Relaxed structures from a DFT study of atomic O adsorbed on α-cristobalite SiO2(101) with 4.9 single silanols per nm²

They can include metastable forms and reference structures, such as a clean host or a free molecule. Learned potentials proposed many of the starting structures, and made any amorphous part.

A slab (H16O65Si32), relaxed in r2SCAN+rVV10 with the first 40 atoms held:
113
Lattice="12.8567 0 0 -2.0524 12.6918 0 0 0 25" pbc="T T F"
H 7.08 2.814 5
H 3.353 5.987 5
H -0.375 9.16 5
H 8.755 12.333 5
H 1.73 0.184 5.474
H 10.859 3.357 5.474
H 7.132 6.53 5.474
H 3.405 9.703 5.474
O 5.86 1.102 6.332
O 2.133 4.275 6.332
O 11.262 7.448 6.332
O 7.535 10.621 6.332
Si 6.589 2.542 6.355
Si 2.862 5.715 6.355
Si -0.866 8.888 6.355
Si 8.264 12.061 6.355
Si 2.254 0.294 6.843
O 9.267 0.518 6.773
Si 11.383 3.467 6.843
O 5.539 3.691 6.773
Si 7.656 6.64 6.843
O 1.812 6.864 6.773
Si 3.929 9.813 6.843
O 10.941 10.037 6.773
O 0 2.816 6.898
O 9.129 5.989 6.898
O 5.402 9.162 6.898
O 1.675 12.335 6.898
Si 5.232 0.017 7.345
O 2.383 1.84 7.29
Si 1.505 3.19 7.345
O 11.512 5.013 7.29
Si 10.634 6.363 7.345
O 7.785 8.186 7.29
Si 6.907 9.536 7.345
O 4.058 11.358 7.29
O 7.806 2.577 7.414
O 4.078 5.75 7.414
O 0.351 8.923 7.414
O 9.48 12.096 7.414
Si 9.099 1.716 7.841
Si 5.383 4.895 7.846
O 10.406 2.667 7.867
O 6.681 5.852 7.863
Si 1.652 8.065 7.852
O 2.952 9.023 7.862
Si 10.78 11.24 7.855
O -0.774 12.195 7.86
O 5.25 0.649 8.831
O 10.679 7.03 8.814
O 6.941 10.2 8.814
O 1.496 3.757 8.86
O 8.818 1.103 9.307
O 5.226 4.319 9.346
O 1.493 7.473 9.348
O 10.601 10.668 9.353
O 5.489 8.56 10.229
O 1.671 11.741 10.246
Si 4.56 0.432 10.27
O 9.33 5.342 10.254
Si 10.054 6.787 10.277
Si 6.287 9.968 10.264
Si 0.935 3.612 10.365
O 3.613 1.699 10.607
O 0.168 2.206 10.591
O 9.016 7.971 10.632
O 5.281 11.182 10.614
O -0.058 4.851 10.661
Si 9.317 1.312 10.825
Si 5.79 4.566 10.844
O 10.726 0.45 10.861
Si 2.013 7.723 10.864
Si -1.736 10.855 10.876
O 9.604 2.862 11.145
O 7.255 3.938 11.059
O 3.476 7.09 11.114
O -0.29 10.157 11.076
O 5.893 6.137 11.191
O 2.152 9.303 11.171
Si 8.809 4.255 11.341
Si 1.232 10.621 11.344
O -1.5 12.402 11.259
O 5.692 0.402 11.425
O 2.171 3.725 11.417
O 11.227 6.837 11.391
Si 5.02 7.486 11.353
O 7.45 9.963 11.385
Si 3.484 2.846 11.744
Si -0.034 1.116 11.784
O 4.779 3.792 11.839
Si -0.305 5.998 11.778
Si 8.778 9.121 11.754
O 10.052 10.111 11.838
Si 4.993 12.278 11.771
O 8.254 0.66 11.852
O 0.968 6.99 11.859
O 11.235 0.87 12.196
O 9.026 4.848 12.837
O 5.246 8.133 12.83
O 1.417 11.237 12.837
O 0.559 1.63 13.184
O 3.22 2.159 13.207
H 9.928 4.827 13.182
O -0.672 5.329 13.217
H 6.153 8.095 13.167
O 8.408 8.439 13.187
H 2.31 11.195 13.2
O 4.675 11.549 13.188
H 1.519 1.723 13.323
H 5.116 10.715 13.378
H 3.834 1.477 13.494
H 8.934 7.692 13.485
H -0.074 4.675 13.589

A slab (H16O65Si32, net moment 2 μB), relaxed in r2SCAN+rVV10 with the first 40 atoms held:
113
Lattice="12.8567 0 0 -2.0524 12.6918 0 0 0 25" pbc="T T F"
H 7.08 2.814 5
H 3.353 5.987 5
H -0.375 9.16 5
H 8.755 12.333 5
H 1.73 0.184 5.474
H 10.859 3.357 5.474
H 7.132 6.53 5.474
H 3.405 9.703 5.474
O 5.86 1.102 6.332
O 2.133 4.275 6.332
O 11.262 7.448 6.332
O 7.535 10.621 6.332
Si 6.589 2.542 6.355
Si 2.862 5.715 6.355
Si -0.866 8.888 6.355
Si 8.264 12.061 6.355
Si 2.254 0.294 6.843
O 9.267 0.518 6.773
Si 11.383 3.467 6.843
O 5.539 3.691 6.773
Si 7.656 6.64 6.843
O 1.812 6.864 6.773
Si 3.929 9.813 6.843
O 10.941 10.037 6.773
O 0 2.816 6.898
O 9.129 5.989 6.898
O 5.402 9.162 6.898
O 1.675 12.335 6.898
Si 5.232 0.017 7.345
O 2.383 1.84 7.29
Si 1.505 3.19 7.345
O 11.512 5.013 7.29
Si 10.634 6.363 7.345
O 7.785 8.186 7.29
Si 6.907 9.536 7.345
O 4.058 11.358 7.29
O 7.806 2.577 7.414
O 4.078 5.75 7.414
O 0.351 8.923 7.414
O 9.48 12.096 7.414
Si 10.783 11.241 7.846
Si 9.105 1.718 7.854
O 10.406 2.675 7.863
Si 5.376 4.891 7.853
O 6.68 5.845 7.865
Si 1.648 8.064 7.851
O 2.953 9.017 7.864
O -0.774 12.197 7.862
O 5.262 0.662 8.822
O 1.533 3.842 8.818
O 10.633 6.991 8.835
O 6.937 10.151 8.838
O 8.923 1.133 9.349
O 5.167 4.316 9.347
O 1.427 7.493 9.345
O 10.615 10.664 9.343
O 0.047 2.195 10.214
O 1.785 11.669 10.234
Si 4.601 0.406 10.265
Si 0.853 3.599 10.255
O 9.19 5.361 10.305
Si 9.986 6.77 10.296
O 5.462 8.504 10.263
Si 6.265 9.909 10.282
O 3.567 1.599 10.603
O -0.154 4.812 10.594
O 5.26 11.132 10.601
O 8.995 7.995 10.653
Si 9.4 1.346 10.884
Si 5.651 4.506 10.881
Si 1.936 7.682 10.87
Si -1.748 10.911 10.864
O 10.875 0.741 11.132
O 7.12 3.879 11.091
O 3.4 7.041 11.051
O -0.29 10.282 11.134
O 9.511 2.915 11.246
O -1.626 12.48 11.216
O 5.776 6.066 11.278
O 2.077 9.245 11.258
O 5.763 0.432 11.391
Si 12.418 1.144 11.355
O 2.01 3.592 11.385
Si 8.652 4.275 11.39
O 11.161 6.793 11.41
Si 4.931 7.44 11.373
O 7.414 9.925 11.425
Si 1.264 10.633 11.374
Si 3.329 2.727 11.743
Si 5.029 12.255 11.748
O 8.354 0.558 11.835
O 4.602 3.719 11.832
Si -0.378 5.919 11.756
O 0.893 6.914 11.842
Si 8.785 9.149 11.77
O 10.039 10.164 11.816
O -0.206 1.824 12.819
O 5.106 8.112 12.839
O 1.496 11.315 12.836
O 8.781 4.884 12.889
H 0.7 1.781 13.155
O 2.968 2.01 13.161
O -0.713 5.192 13.172
H 2.402 11.274 13.173
O 4.675 11.531 13.163
H 3.361 1.148 13.338
H -0.369 4.303 13.312
H 9.668 4.947 13.263
O 8.579 8.534 13.267
H 5.082 10.675 13.339
H 5.785 7.694 13.4
H 9.33 8.111 13.69
O 7.234 6.888 14.298

A slab (H16O65Si32), relaxed in r2SCAN+rVV10 with the first 40 atoms held:
113
Lattice="12.8567 0 0 -2.0524 12.6918 0 0 0 25" pbc="T T F"
H 7.08 2.814 5
H 3.353 5.987 5
H -0.375 9.16 5
H 8.755 12.333 5
H 1.73 0.184 5.474
H 10.859 3.357 5.474
H 7.132 6.53 5.474
H 3.405 9.703 5.474
O 5.86 1.102 6.332
O 2.133 4.275 6.332
O 11.262 7.448 6.332
O 7.535 10.621 6.332
Si 6.589 2.542 6.355
Si 2.862 5.715 6.355
Si -0.866 8.888 6.355
Si 8.264 12.061 6.355
Si 2.254 0.294 6.843
O 9.267 0.518 6.773
Si 11.383 3.467 6.843
O 5.539 3.691 6.773
Si 7.656 6.64 6.843
O 1.812 6.864 6.773
Si 3.929 9.813 6.843
O 10.941 10.037 6.773
O 0 2.816 6.898
O 9.129 5.989 6.898
O 5.402 9.162 6.898
O 1.675 12.335 6.898
Si 5.232 0.017 7.345
O 2.383 1.84 7.29
Si 1.505 3.19 7.345
O 11.512 5.013 7.29
Si 10.634 6.363 7.345
O 7.785 8.186 7.29
Si 6.907 9.536 7.345
O 4.058 11.358 7.29
O 7.806 2.577 7.414
O 4.078 5.75 7.414
O 0.351 8.923 7.414
O 9.48 12.096 7.414
Si 9.108 1.721 7.848
O 10.408 2.677 7.863
Si 5.378 4.892 7.854
O 6.679 5.848 7.864
Si 1.649 8.065 7.855
O 2.954 9.018 7.864
Si 10.776 11.237 7.853
O -0.774 12.188 7.864
O 5.263 0.624 8.843
O 1.532 3.834 8.821
O 10.665 7.011 8.819
O 6.919 10.175 8.825
O 8.931 1.152 9.348
O 10.538 10.672 9.346
O 5.189 4.322 9.355
O 1.453 7.498 9.356
O 0.112 2.135 10.228
O 9.183 5.354 10.21
O 1.736 11.651 10.249
Si 4.59 0.364 10.285
Si 0.871 3.566 10.263
Si 9.985 6.761 10.254
O 5.464 8.518 10.252
Si 6.259 9.934 10.272
O 3.589 1.589 10.614
O -0.168 4.755 10.604
O 8.972 7.969 10.589
O 5.253 11.148 10.617
Si 9.419 1.388 10.874
Si 5.662 4.52 10.893
Si 1.91 7.688 10.899
Si 11.037 10.852 10.876
O -0.354 10.212 11.044
O 10.88 0.765 11.132
O 7.14 3.925 11.134
O 3.391 7.091 11.134
O 9.538 2.955 11.239
O 5.766 6.088 11.279
O 2.01 9.243 11.319
O -1.674 12.41 11.277
O 5.73 0.355 11.44
Si 12.433 1.114 11.376
O 2.038 3.594 11.381
Si 8.686 4.319 11.36
O 11.141 6.755 11.385
Si 4.935 7.466 11.37
O 7.421 9.944 11.39
Si 1.168 10.622 11.376
Si -0.403 5.881 11.746
O 8.347 0.634 11.818
Si 3.35 2.72 11.751
O 4.621 3.719 11.837
O 0.873 6.87 11.834
Si 8.733 9.074 11.751
O 10.003 10.07 11.845
Si 5.069 12.286 11.752
O -0.196 1.817 12.829
O 8.915 5.015 12.817
O 5.139 8.156 12.845
O 1.273 11.329 12.837
H 0.705 1.77 13.18
O 2.989 2.006 13.168
H 9.816 4.958 13.166
O -0.766 5.161 13.16
H 6.047 8.17 13.182
O 8.367 8.331 13.152
H 4.402 9.812 13.186
O 3.941 10.679 13.22
H 3.324 1.114 13.313
H -0.399 4.285 13.321
H 8.726 7.449 13.298
H 2.131 11.176 13.265
O 5.059 11.622 13.27
